Relaxed structures from a DFT study of gaseous Sc(OH); name: hydroxoscandium

They can include metastable forms and fragments. An ion may have rearranged or come apart. Learned potentials proposed many of the starting structures.

The neutral form of Sc(OH) (1 H, 1 O and 1 Sc atoms, singlet), relaxed in ωB97X-D3(BJ):
3
pbc="F F F"
Sc 0.203 -1.033 1.107
O -0.042 0.193 -0.209
H -0.161 0.841 -0.898

The cation of Sc(OH) (1 H, 1 O and 1 Sc atoms, charge +1, doublet), relaxed in ωB97X-D3(BJ):
3
pbc="F F F"
Sc 0.214 -1.024 1.11
O -0.041 0.19 -0.206
H -0.173 0.834 -0.904
